Relaxed structures from a DFT study of the etch step *OH + *OH → *O + H2O(g) (H2O forming from OH and a neighbouring OH; once the site has reacted with 2 HF) on bare anatase TiO2(101)

They can include metastable forms and reference structures, such as a clean host or a free molecule. Learned potentials proposed many of the starting structures, and made any amorphous part.

A slab (FHO96Ti48), relaxed in r2SCAN+rVV10 with the first 36 atoms held:
146
Lattice="11.3252 0 0 0 10.2475 0 0 0 27.5" pbc="T T F"
O 3.773 1.525 6
O 7.548 1.525 6
O 11.323 1.525 6
O 1.885 6.649 6
O 5.661 6.649 6
O 9.436 6.649 6
O 1.886 3.627 6.66
O 5.661 3.627 6.66
O 9.436 3.627 6.66
O 3.773 8.751 6.66
O 7.548 8.751 6.66
O 11.323 8.751 6.66
Ti 3.774 3.12 6.878
Ti 7.549 3.12 6.878
Ti 11.324 3.12 6.878
Ti 1.886 8.243 6.878
Ti 5.661 8.243 6.878
Ti 9.436 8.243 6.878
Ti 3.773 0.345 7.408
Ti 7.548 0.345 7.408
Ti 11.323 0.345 7.408
O 3.773 5.083 7.402
O 7.548 5.083 7.402
O 11.323 5.083 7.402
Ti 1.885 5.469 7.408
Ti 5.66 5.469 7.408
Ti 9.435 5.469 7.408
O 1.886 10.207 7.402
O 5.661 10.207 7.402
O 9.436 10.207 7.402
O 3.773 2.171 8.378
O 7.549 2.171 8.378
O 11.324 2.171 8.378
O 1.886 7.295 8.378
O 5.661 7.295 8.378
O 9.436 7.295 8.378
O 1.887 5.043 9.45
O 5.662 5.041 9.449
O 9.436 5.043 9.451
O 3.773 10.162 9.451
O 7.55 10.162 9.453
O 11.323 10.158 9.467
Ti 11.32 1.635 10.314
Ti 3.776 1.671 10.321
Ti 7.551 1.668 10.322
Ti 1.884 6.804 10.307
Ti 5.662 6.796 10.32
Ti 9.438 6.794 10.32
O 1.885 2.066 10.369
O 5.661 2.067 10.369
O 9.437 2.064 10.372
O -0.001 7.193 10.378
O 3.772 7.194 10.371
O 7.549 7.194 10.373
O 3.773 3.563 10.938
O 7.55 3.564 10.938
O 11.324 3.567 10.931
O 5.661 8.688 10.948
Ti 1.875 3.934 10.977
Ti 5.663 3.949 10.985
Ti 9.445 3.946 10.987
O 1.886 8.687 10.951
O 9.436 8.687 10.955
Ti 3.773 9.077 10.993
Ti 7.55 9.076 10.997
Ti 11.322 9.059 11.061
O 3.773 0.61 11.844
O 7.546 0.61 11.846
O 1.876 5.738 11.843
O 5.66 5.733 11.84
O 9.443 5.735 11.845
O 0 0.612 11.857
O 1.881 3.535 12.95
O 5.664 3.533 12.953
O 9.443 3.533 12.95
O 0 8.65 13.004
O 3.767 8.656 12.964
O 7.555 8.656 12.967
Ti 11.314 0.137 13.816
Ti 3.783 0.193 13.813
Ti 7.552 0.195 13.817
Ti 5.663 5.322 13.802
Ti 9.436 5.324 13.803
Ti 1.877 5.357 13.752
O 1.884 0.575 13.865
O 5.662 0.574 13.861
O 9.438 0.575 13.859
O 0 5.702 13.897
O 3.769 5.712 13.855
O 7.547 5.707 13.86
O 0.002 2.076 14.443
O 3.776 2.072 14.42
O 7.548 2.073 14.427
Ti 1.872 2.443 14.446
O 5.661 7.202 14.418
Ti 5.661 2.479 14.477
Ti 9.446 2.469 14.471
O 1.887 7.193 14.47
O 9.433 7.192 14.464
Ti 3.776 7.599 14.488
Ti 7.549 7.601 14.494
Ti 11.316 7.557 14.675
O 1.897 4.237 15.33
O 5.65 4.231 15.341
O 9.421 4.226 15.334
O 3.773 9.362 15.355
O 7.549 9.36 15.359
O 11.312 9.375 15.389
O 1.922 2.005 16.436
O 5.656 1.982 16.431
O 9.428 1.985 16.415
O 3.832 7.126 16.433
O 7.515 7.121 16.438
O 11.307 7.139 16.53
Ti 1.845 3.96 17.211
O 11.319 4.24 17.333
Ti 5.65 3.81 17.385
Ti 9.426 3.845 17.354
O 3.769 4.198 17.383
O 7.535 4.209 17.364
Ti 3.789 8.944 17.395
Ti 7.552 8.946 17.404
Ti 11.291 8.879 17.406
O 5.651 9.34 17.411
O 9.431 9.33 17.422
O 1.879 9.366 17.375
Ti 1.868 0.98 17.868
Ti 5.663 1.048 17.938
Ti 9.444 1.062 17.925
Ti 3.798 6.169 17.929
Ti 7.533 6.167 17.937
O 1.917 5.693 18.04
O 7.546 0.55 18.147
O 9.393 5.672 18.134
O 0.003 0.568 18.152
O 3.751 0.556 18.163
O 5.657 5.644 18.18
Ti 11.296 6.105 18.34
O 5.657 2.645 18.806
O 1.779 2.698 18.848
O 9.461 2.669 18.779
O 3.754 7.773 18.802
O 7.535 7.773 18.809
O 11.324 7.834 18.897
H 1.126 2.972 19.507
F 0.091 5.259 19.918

A slab (F2H2O96Ti48), relaxed in r2SCAN+rVV10 with the first 36 atoms held:
148
Lattice="11.3252 0 0 0 10.2475 0 0 0 27.5" pbc="T T F"
O 3.773 1.525 6
O 7.548 1.525 6
O 11.323 1.525 6
O 1.885 6.649 6
O 5.661 6.649 6
O 9.436 6.649 6
O 1.886 3.627 6.66
O 5.661 3.627 6.66
O 9.436 3.627 6.66
O 3.773 8.751 6.66
O 7.548 8.751 6.66
O 11.323 8.751 6.66
Ti 3.774 3.12 6.878
Ti 7.549 3.12 6.878
Ti 11.324 3.12 6.878
Ti 1.886 8.243 6.878
Ti 5.661 8.243 6.878
Ti 9.436 8.243 6.878
Ti 3.773 0.345 7.408
Ti 7.548 0.345 7.408
Ti 11.323 0.345 7.408
O 3.773 5.083 7.402
O 7.548 5.083 7.402
O 11.323 5.083 7.402
Ti 1.885 5.469 7.408
Ti 5.66 5.469 7.408
Ti 9.435 5.469 7.408
O 1.886 10.207 7.402
O 5.661 10.207 7.402
O 9.436 10.207 7.402
O 3.773 2.171 8.378
O 7.549 2.171 8.378
O 11.324 2.171 8.378
O 1.886 7.295 8.378
O 5.661 7.295 8.378
O 9.436 7.295 8.378
O 1.888 5.045 9.447
O 5.661 5.045 9.448
O 9.437 5.047 9.449
O 3.774 10.16 9.453
O 7.549 10.157 9.469
O 11.322 10.157 9.466
Ti 7.547 1.635 10.314
Ti 11.322 1.638 10.313
Ti 3.78 1.671 10.322
Ti 1.885 6.809 10.305
Ti 5.664 6.798 10.318
Ti 9.435 6.807 10.305
O 1.885 2.065 10.367
O 5.663 2.063 10.37
O 9.436 2.062 10.37
O 3.772 7.196 10.373
O 7.55 7.195 10.38
O 11.323 7.195 10.378
O 3.775 3.562 10.934
O 7.55 3.566 10.927
O 11.323 3.565 10.926
Ti 1.877 3.933 10.971
Ti 5.672 3.945 10.983
Ti 9.434 3.93 10.975
O 1.886 8.687 10.955
O 5.66 8.688 10.959
O 9.436 8.686 10.963
Ti 3.775 9.079 10.999
Ti 7.547 9.062 11.068
Ti 11.321 9.062 11.061
O 3.772 0.613 11.844
O 1.875 5.741 11.838
O 5.665 5.738 11.841
O 9.434 5.743 11.842
O -0.001 0.615 11.855
O 7.55 0.616 11.858
O 1.883 3.543 12.944
O 5.672 3.542 12.946
O 9.439 3.542 12.941
O 3.773 8.664 12.971
O 7.552 8.658 13.009
O 11.322 8.656 13.005
Ti 1.878 5.37 13.741
Ti 9.428 5.375 13.742
Ti 7.543 0.148 13.822
Ti 11.322 0.149 13.816
Ti 3.788 0.202 13.818
Ti 5.664 5.337 13.793
O 1.886 0.581 13.863
O 5.665 0.579 13.86
O 9.437 0.579 13.864
O 3.768 5.724 13.856
O 7.548 5.714 13.898
O 11.32 5.718 13.893
O 0.003 2.082 14.428
O 3.776 2.08 14.412
O 7.552 2.082 14.433
Ti 9.435 2.449 14.436
Ti 1.876 2.454 14.439
O 5.658 7.205 14.447
Ti 5.675 2.481 14.467
O 1.885 7.206 14.451
O 9.432 7.198 14.489
Ti 3.777 7.609 14.497
Ti 7.539 7.57 14.681
Ti 11.32 7.572 14.669
O 1.89 4.248 15.321
O 5.636 4.237 15.329
O 9.429 4.244 15.309
O 3.775 9.38 15.364
O 7.54 9.393 15.395
O 11.313 9.394 15.389
O 1.916 2.019 16.437
O 5.652 1.999 16.417
O 9.463 2.022 16.427
O 3.792 7.156 16.439
O 0.025 7.172 16.529
O 7.503 7.167 16.535
Ti 1.833 3.963 17.198
Ti 9.386 4 17.181
Ti 5.642 3.855 17.347
O 7.535 4.245 17.333
O 11.319 4.226 17.338
O 3.757 4.216 17.381
Ti 7.519 8.9 17.418
Ti 11.307 8.895 17.406
Ti 3.788 8.966 17.405
O 1.868 9.395 17.395
O 5.647 9.355 17.447
O 9.427 9.384 17.408
Ti 1.871 1.008 17.88
Ti 9.429 1.015 17.868
Ti 5.675 1.088 17.933
Ti 3.779 6.188 17.931
O 9.433 5.737 17.979
O 7.554 0.598 18.147
O 1.901 5.699 18.05
O 5.623 5.687 18.128
O 3.748 0.589 18.155
O 11.307 0.61 18.165
Ti 7.522 6.121 18.342
Ti 11.309 6.122 18.331
O 5.675 2.688 18.784
O 9.372 2.738 18.833
O 3.739 7.795 18.807
O 1.786 2.714 18.858
O 7.546 7.854 18.903
O 11.308 7.855 18.895
H 1.133 2.998 19.512
H 8.789 3.048 19.54
F 0.01 5.269 19.909
F 7.65 5.274 19.915

A slab (F2H2O96Ti48), relaxed in r2SCAN+rVV10 with the first 36 atoms held:
148
Lattice="11.3252 0 0 0 10.2475 0 0 0 27.5" pbc="T T F"
O 3.773 1.525 6
O 7.548 1.525 6
O 11.323 1.525 6
O 1.885 6.649 6
O 5.661 6.649 6
O 9.436 6.649 6
O 1.886 3.627 6.66
O 5.661 3.627 6.66
O 9.436 3.627 6.66
O 3.773 8.751 6.66
O 7.548 8.751 6.66
O 11.323 8.751 6.66
Ti 3.774 3.12 6.878
Ti 7.549 3.12 6.878
Ti 11.324 3.12 6.878
Ti 1.886 8.243 6.878
Ti 5.661 8.243 6.878
Ti 9.436 8.243 6.878
Ti 3.773 0.345 7.408
Ti 7.548 0.345 7.408
Ti 11.323 0.345 7.408
O 3.773 5.083 7.402
O 7.548 5.083 7.402
O 11.323 5.083 7.402
Ti 1.885 5.469 7.408
Ti 5.66 5.469 7.408
Ti 9.435 5.469 7.408
O 1.886 10.207 7.402
O 5.661 10.207 7.402
O 9.436 10.207 7.402
O 3.773 2.171 8.378
O 7.549 2.171 8.378
O 11.324 2.171 8.378
O 1.886 7.295 8.378
O 5.661 7.295 8.378
O 9.436 7.295 8.378
O 1.89 5.043 9.45
O 5.662 5.035 9.462
O 9.433 5.043 9.451
O 3.772 10.165 9.452
O 7.551 10.166 9.454
O 11.323 10.161 9.463
Ti 11.32 1.639 10.311
Ti 3.775 1.672 10.32
Ti 7.552 1.671 10.32
Ti 1.884 6.807 10.307
Ti 5.663 6.781 10.305
Ti 9.437 6.797 10.319
O 1.885 2.07 10.369
O 5.661 2.071 10.37
O 9.437 2.067 10.372
O -0.001 7.194 10.376
O 3.775 7.192 10.373
O 7.545 7.192 10.375
O 7.549 3.563 10.949
O 11.324 3.568 10.938
O 1.888 8.688 10.944
O 5.661 8.689 10.94
O 9.434 8.689 10.948
O 3.774 3.562 10.95
Ti 1.876 3.938 10.981
Ti 5.662 3.93 11.028
Ti 9.444 3.948 10.991
Ti 3.779 9.074 10.994
Ti 7.543 9.074 10.998
Ti 11.321 9.059 11.056
O 3.785 0.619 11.846
O 7.534 0.619 11.847
O 1.876 5.743 11.84
O 5.659 5.731 11.846
O 9.443 5.741 11.843
O 0.001 0.616 11.851
O 1.892 3.545 12.954
O 5.664 3.529 13.009
O 9.432 3.542 12.953
O 0 8.66 12.994
O 3.769 8.671 12.956
O 7.554 8.671 12.959
Ti 3.777 0.212 13.807
Ti 7.557 0.214 13.81
Ti 11.315 0.153 13.806
Ti 5.663 5.315 13.759
Ti 9.436 5.34 13.8
Ti 1.878 5.372 13.751
O 1.886 0.594 13.859
O 5.662 0.598 13.903
O 9.436 0.595 13.852
O 0 5.713 13.892
O 3.773 5.72 13.852
O 7.543 5.714 13.857
O 0.002 2.093 14.421
O 5.662 7.22 14.396
O 3.775 2.078 14.466
O 7.548 2.077 14.477
Ti 1.869 2.462 14.454
Ti 9.448 2.486 14.478
O 1.888 7.206 14.458
O 9.432 7.203 14.452
Ti 3.786 7.606 14.478
Ti 7.54 7.606 14.483
Ti 5.66 2.44 14.62
Ti 11.317 7.569 14.667
O 1.896 4.263 15.329
O 9.421 4.25 15.333
O 3.765 9.374 15.34
O 7.556 9.371 15.343
O 5.649 4.288 15.373
O 11.311 9.391 15.372
O 1.878 2.046 16.435
O 9.481 2.023 16.415
O 7.509 7.147 16.424
O 3.841 7.153 16.421
O 11.307 7.157 16.524
O 5.651 2.083 16.575
Ti 1.848 3.997 17.213
Ti 5.651 3.884 17.25
O 11.32 4.279 17.341
O 1.863 9.39 17.338
Ti 9.423 3.884 17.354
O 3.769 4.25 17.379
O 7.537 4.259 17.358
Ti 11.294 8.89 17.395
Ti 3.763 8.994 17.36
Ti 7.578 8.991 17.363
O 5.651 9.417 17.39
O 9.445 9.353 17.386
Ti 1.851 1.011 17.862
Ti 9.467 1.096 17.923
Ti 3.801 6.22 17.931
Ti 7.53 6.218 17.94
O 1.919 5.731 18.047
O 3.705 0.592 18.107
O 7.59 0.588 18.087
O 9.392 5.709 18.14
O 0.002 0.578 18.181
Ti 5.673 0.916 18.232
O 5.658 5.692 18.19
Ti 11.296 6.128 18.35
O 1.788 2.734 18.849
O 9.445 2.706 18.777
O 3.744 7.836 18.779
O 7.545 7.833 18.784
O 5.667 2.793 18.905
O -0.001 7.86 18.895
H 1.128 3.005 19.502
H 5.691 2.997 19.843
F 0.09 5.284 19.928
F 5.655 0.472 19.957

A slab (F2H2O96Ti48), relaxed in r2SCAN+rVV10 with the first 36 atoms held:
148
Lattice="11.3252 0 0 0 10.2475 0 0 0 27.5" pbc="T T F"
O 3.773 1.525 6
O 7.548 1.525 6
O 11.323 1.525 6
O 1.885 6.649 6
O 5.661 6.649 6
O 9.436 6.649 6
O 1.886 3.627 6.66
O 5.661 3.627 6.66
O 9.436 3.627 6.66
O 3.773 8.751 6.66
O 7.548 8.751 6.66
O 11.323 8.751 6.66
Ti 3.774 3.12 6.878
Ti 7.549 3.12 6.878
Ti 11.324 3.12 6.878
Ti 1.886 8.243 6.878
Ti 5.661 8.243 6.878
Ti 9.436 8.243 6.878
Ti 3.773 0.345 7.408
Ti 7.548 0.345 7.408
Ti 11.323 0.345 7.408
O 3.773 5.083 7.402
O 7.548 5.083 7.402
O 11.323 5.083 7.402
Ti 1.885 5.469 7.408
Ti 5.66 5.469 7.408
Ti 9.435 5.469 7.408
O 1.886 10.207 7.402
O 5.661 10.207 7.402
O 9.436 10.207 7.402
O 3.773 2.171 8.378
O 7.549 2.171 8.378
O 11.324 2.171 8.378
O 1.886 7.295 8.378
O 5.661 7.295 8.378
O 9.436 7.295 8.378
O 5.664 5.041 9.448
O 3.773 10.164 9.448
O 1.884 5.043 9.45
O 9.436 5.037 9.465
O 7.549 10.166 9.455
O 11.323 10.162 9.469
Ti 11.321 1.637 10.313
Ti 3.776 1.674 10.319
Ti 7.55 1.671 10.32
Ti 1.882 6.808 10.307
Ti 5.663 6.8 10.318
Ti 9.438 6.777 10.302
O 1.884 2.069 10.369
O 5.662 2.07 10.369
O 9.438 2.067 10.375
O 3.772 7.195 10.368
O 7.553 7.193 10.376
O 11.321 7.192 10.38
O 3.773 3.564 10.943
O 7.551 3.563 10.948
O 11.323 3.566 10.942
O 1.884 8.688 10.946
O 5.663 8.69 10.943
O 9.437 8.689 10.947
Ti 1.875 3.938 10.98
Ti 9.445 3.923 11.036
Ti 5.663 3.952 10.987
Ti 3.773 9.076 10.989
Ti 7.557 9.074 10.999
Ti 11.314 9.058 11.063
O 3.772 0.614 11.838
O 7.56 0.62 11.849
O 1.877 5.743 11.84
O 5.658 5.739 11.836
O 9.445 5.736 11.849
O 11.313 0.62 11.861
O 1.869 3.544 12.953
O 5.675 3.543 12.955
O 9.444 3.531 13.004
O 3.767 8.667 12.956
O 7.557 8.673 12.961
O 11.322 8.664 12.999
Ti 3.783 0.209 13.803
Ti 7.548 0.217 13.81
Ti 11.318 0.159 13.813
Ti 5.664 5.339 13.798
Ti 9.438 5.32 13.752
Ti 1.878 5.374 13.751
O 3.769 5.725 13.848
O 1.882 0.596 13.861
O 5.665 0.595 13.855
O 9.439 0.6 13.907
O 7.551 5.72 13.85
O 11.321 5.711 13.895
O 3.775 2.09 14.401
O 5.661 7.215 14.408
O 9.434 7.211 14.449
O 0.002 2.084 14.494
O 7.548 2.079 14.479
Ti 1.877 2.463 14.453
Ti 5.661 2.497 14.483
O 1.885 7.205 14.46
Ti 3.777 7.614 14.483
Ti 7.559 7.607 14.483
Ti 9.448 2.435 14.63
Ti 11.306 7.565 14.664
O 1.905 4.264 15.327
O 5.655 4.257 15.338
O 3.772 9.379 15.34
O 7.548 9.374 15.344
O 9.413 4.287 15.358
O 11.32 9.385 15.377
O 1.961 2.048 16.438
O 5.604 2.023 16.429
O 3.827 7.147 16.432
O 7.513 7.149 16.424
O 11.302 7.164 16.525
O 9.434 2.102 16.569
Ti 9.422 3.939 17.229
Ti 1.845 4 17.21
O -0.001 4.312 17.307
O 1.892 9.391 17.344
Ti 5.653 3.851 17.381
O 3.773 4.245 17.376
O 7.532 4.264 17.358
Ti 11.316 8.918 17.378
Ti 3.788 8.961 17.387
Ti 7.526 9.001 17.362
O 5.639 9.365 17.371
O 9.438 9.41 17.411
Ti 1.884 1.012 17.862
Ti 5.642 1.085 17.932
Ti 3.799 6.198 17.935
Ti 7.528 6.226 17.941
O 0.048 0.605 18.102
O 7.504 0.592 18.078
O 1.92 5.722 18.071
O 9.386 5.727 18.139
O 3.753 0.565 18.186
Ti 9.449 0.94 18.22
O 5.658 5.683 18.194
Ti 11.293 6.148 18.339
O 1.797 2.738 18.836
O 5.668 2.684 18.802
O 3.758 7.808 18.802
O 7.526 7.842 18.784
O 9.493 2.837 18.875
O 0.014 7.879 18.879
H 1.204 3.025 19.542
H 9.481 3.1 19.799
F 0.041 5.258 19.91
F 9.425 0.53 19.953

A slab (F2O95Ti48), relaxed in r2SCAN+rVV10 with the first 36 atoms held:
145
Lattice="11.3252 0 0 0 10.2475 0 0 0 27.5" pbc="T T F"
O 3.77 1.53 6
O 7.55 1.53 6
O 11.32 1.53 6
O 1.89 6.65 6
O 5.66 6.65 6
O 9.44 6.65 6
O 1.89 3.63 6.66
O 5.66 3.63 6.66
O 9.44 3.63 6.66
O 3.77 8.75 6.66
O 7.55 8.75 6.66
O 11.32 8.75 6.66
Ti 3.77 3.12 6.88
Ti 7.55 3.12 6.88
Ti 11.32 3.12 6.88
Ti 1.89 8.24 6.88
Ti 5.66 8.24 6.88
Ti 9.44 8.24 6.88
Ti 3.77 0.34 7.41
Ti 7.55 0.34 7.41
Ti 11.32 0.34 7.41
O 3.77 5.08 7.4
O 7.55 5.08 7.4
O 11.32 5.08 7.4
Ti 1.89 5.47 7.41
Ti 5.66 5.47 7.41
Ti 9.44 5.47 7.41
O 1.89 10.21 7.4
O 5.66 10.21 7.4
O 9.44 10.21 7.4
O 3.77 2.17 8.38
O 7.55 2.17 8.38
O 11.32 2.17 8.38
O 1.89 7.29 8.38
O 5.66 7.29 8.38
O 9.44 7.29 8.38
O 0.001 10.163 9.45
O 3.774 10.162 9.446
O 7.55 10.164 9.449
O 1.883 5.036 9.453
O 5.662 5.036 9.453
O 9.436 5.031 9.469
Ti 0 1.668 10.317
Ti 3.774 1.67 10.316
Ti 7.547 1.668 10.318
Ti 1.887 6.791 10.324
Ti 5.663 6.791 10.323
Ti 9.438 6.771 10.308
O 1.885 2.068 10.373
O 5.662 2.068 10.372
O 9.436 2.069 10.377
O 3.774 7.188 10.371
O 7.553 7.186 10.373
O 11.321 7.186 10.374
O 3.773 3.562 10.95
O 1.885 8.686 10.936
O 5.664 8.686 10.935
O 9.437 8.686 10.933
O 7.549 3.56 10.956
O 11.323 3.56 10.957
Ti 1.885 3.949 10.997
Ti 5.661 3.949 10.997
Ti 9.436 3.925 11.04
Ti 3.773 9.071 10.986
Ti 7.555 9.068 10.991
Ti 11.317 9.068 10.992
O 3.774 0.606 11.837
O 7.559 0.611 11.845
O 11.313 0.611 11.845
O 1.887 5.733 11.845
O 5.662 5.733 11.845
O 9.436 5.729 11.855
O 1.878 3.532 12.965
O 5.669 3.532 12.965
O 9.436 3.522 13.014
O 3.774 8.654 12.951
O 7.551 8.658 12.951
O 11.323 8.658 12.952
Ti 0.006 0.198 13.803
Ti 3.773 0.193 13.802
Ti 7.54 0.199 13.803
Ti 1.887 5.319 13.815
Ti 5.664 5.319 13.815
Ti 9.437 5.296 13.768
O 1.885 0.583 13.856
O 5.663 0.583 13.857
O 9.437 0.588 13.9
O 3.774 5.698 13.863
O 7.554 5.696 13.862
O 11.319 5.696 13.862
O 3.774 2.078 14.412
O 1.886 7.197 14.423
O 5.663 7.197 14.423
O 9.437 7.202 14.419
O 0.001 2.065 14.479
O 7.547 2.064 14.479
Ti 1.888 2.478 14.494
Ti 5.656 2.478 14.494
Ti 3.774 7.597 14.478
Ti 7.559 7.592 14.475
Ti 11.313 7.59 14.475
Ti 9.436 2.411 14.631
O 0 9.35 15.336
O 7.548 9.35 15.335
O 3.774 9.354 15.336
O 1.878 4.239 15.354
O 5.669 4.239 15.354
O 9.437 4.269 15.39
O 1.941 2.001 16.431
O 5.607 2.001 16.432
O 0.001 7.114 16.419
O 3.775 7.106 16.427
O 7.547 7.114 16.419
O 9.436 2.057 16.553
Ti 9.437 3.87 17.25
Ti 1.885 3.83 17.398
Ti 5.665 3.83 17.398
O 3.774 4.219 17.393
O 7.555 4.217 17.407
O 11.318 4.217 17.408
Ti 3.774 8.929 17.387
Ti 0.037 8.964 17.354
Ti 7.511 8.964 17.354
O 1.9 9.326 17.353
O 5.648 9.326 17.352
O 9.437 9.396 17.384
Ti 1.909 1.054 17.932
Ti 5.639 1.054 17.932
Ti 3.774 6.164 17.933
Ti 7.554 6.192 17.938
Ti 11.32 6.192 17.938
O 0.046 0.562 18.075
O 7.502 0.562 18.074
O 9.437 5.698 18.129
O 3.774 0.515 18.18
Ti 9.437 0.871 18.203
O 1.885 5.671 18.154
O 5.664 5.671 18.154
O 1.888 2.652 18.803
O 5.661 2.653 18.803
O 0.009 7.804 18.778
O 3.774 7.769 18.801
O 7.539 7.804 18.778
F 9.436 2.789 18.874
F 9.437 0.469 19.923

A slab (F2O95Ti48), relaxed in r2SCAN+rVV10 with the first 36 atoms held:
145
Lattice="11.3252 0 0 0 10.2475 0 0 0 27.5" pbc="T T F"
O 3.77 1.53 6
O 7.55 1.53 6
O 11.32 1.53 6
O 1.89 6.65 6
O 5.66 6.65 6
O 9.44 6.65 6
O 1.89 3.63 6.66
O 5.66 3.63 6.66
O 9.44 3.63 6.66
O 3.77 8.75 6.66
O 7.55 8.75 6.66
O 11.32 8.75 6.66
Ti 3.77 3.12 6.88
Ti 7.55 3.12 6.88
Ti 11.32 3.12 6.88
Ti 1.89 8.24 6.88
Ti 5.66 8.24 6.88
Ti 9.44 8.24 6.88
Ti 3.77 0.34 7.41
Ti 7.55 0.34 7.41
Ti 11.32 0.34 7.41
O 3.77 5.08 7.4
O 7.55 5.08 7.4
O 11.32 5.08 7.4
Ti 1.89 5.47 7.41
Ti 5.66 5.47 7.41
Ti 9.44 5.47 7.41
O 1.89 10.21 7.4
O 5.66 10.21 7.4
O 9.44 10.21 7.4
O 3.77 2.17 8.38
O 7.55 2.17 8.38
O 11.32 2.17 8.38
O 1.89 7.29 8.38
O 5.66 7.29 8.38
O 9.44 7.29 8.38
O 0 10.159 9.449
O 1.885 5.038 9.45
O 5.659 5.04 9.452
O 9.437 5.039 9.455
O 3.776 10.158 9.451
O 7.549 10.156 9.461
Ti 7.544 1.634 10.31
Ti 0.001 1.669 10.318
Ti 3.776 1.668 10.319
Ti 1.89 6.791 10.323
Ti 5.662 6.79 10.324
Ti 9.435 6.801 10.309
O 1.885 2.065 10.37
O 5.663 2.063 10.372
O 9.434 2.065 10.372
O 3.774 7.189 10.377
O 7.551 7.189 10.378
O 11.323 7.189 10.373
O 3.774 3.56 10.94
O 7.548 3.564 10.939
O 11.323 3.56 10.943
O 1.887 8.685 10.946
O 9.438 8.684 10.946
Ti 1.886 3.945 10.988
Ti 5.669 3.943 10.992
Ti 9.425 3.931 10.983
O 5.661 8.685 10.95
Ti 0 9.073 10.992
Ti 3.775 9.076 10.997
Ti 7.547 9.055 11.058
O 3.772 0.608 11.843
O 11.323 0.607 11.842
O 1.886 5.729 11.843
O 5.67 5.732 11.848
O 9.429 5.737 11.848
O 7.549 0.609 11.851
O 1.888 3.528 12.957
O 5.66 3.531 12.955
O 9.435 3.536 12.961
O 7.551 8.647 12.994
O 3.78 8.655 12.966
O 11.319 8.652 12.96
Ti 7.533 0.136 13.808
Ti 0.011 0.191 13.809
Ti 3.778 0.19 13.816
Ti 1.89 5.315 13.806
Ti 5.665 5.319 13.808
Ti 9.43 5.356 13.752
O 1.888 0.574 13.856
O 5.66 0.572 13.857
O 9.435 0.574 13.862
O 3.774 5.7 13.868
O 7.553 5.696 13.9
O 11.321 5.705 13.861
O 3.773 2.068 14.438
O 7.548 2.075 14.425
O 11.324 2.065 14.434
Ti 9.417 2.429 14.449
O 1.889 7.199 14.414
Ti 1.886 2.474 14.483
Ti 5.668 2.468 14.479
O 5.66 7.19 14.455
O 9.44 7.193 14.464
Ti 0.004 7.597 14.487
Ti 3.776 7.595 14.493
Ti 7.542 7.555 14.672
O 1.876 4.226 15.345
O 5.659 4.223 15.342
O 9.447 4.24 15.348
O 0.009 9.357 15.35
O 3.777 9.357 15.358
O 7.534 9.376 15.377
O 1.88 1.978 16.435
O 5.674 1.98 16.423
O 9.423 1.994 16.43
O 0.061 7.119 16.431
O 3.747 7.118 16.435
O 7.531 7.14 16.52
Ti 9.406 3.949 17.203
O 9.436 9.37 17.337
Ti 1.883 3.807 17.39
Ti 5.657 3.839 17.368
O 3.763 4.206 17.363
O 7.559 4.209 17.382
O 11.322 4.192 17.392
Ti 0.028 8.939 17.39
Ti 3.785 8.944 17.401
Ti 7.516 8.867 17.395
O 1.882 9.333 17.409
O 5.664 9.331 17.425
Ti 9.41 0.949 17.854
Ti 1.889 1.044 17.943
Ti 5.673 1.062 17.938
Ti 0.025 6.165 17.93
Ti 3.767 6.164 17.935
O 9.47 5.683 18.044
O 3.774 0.545 18.141
O 5.627 5.67 18.123
O 11.303 0.545 18.161
O 7.569 0.575 18.165
O 1.886 5.644 18.176
Ti 7.535 6.093 18.365
O 1.889 2.64 18.809
O 5.648 2.664 18.786
F 9.448 2.671 18.8
O 3.769 7.771 18.805
O 11.302 7.773 18.797
O 7.575 7.842 18.884
F 7.603 5.361 19.973
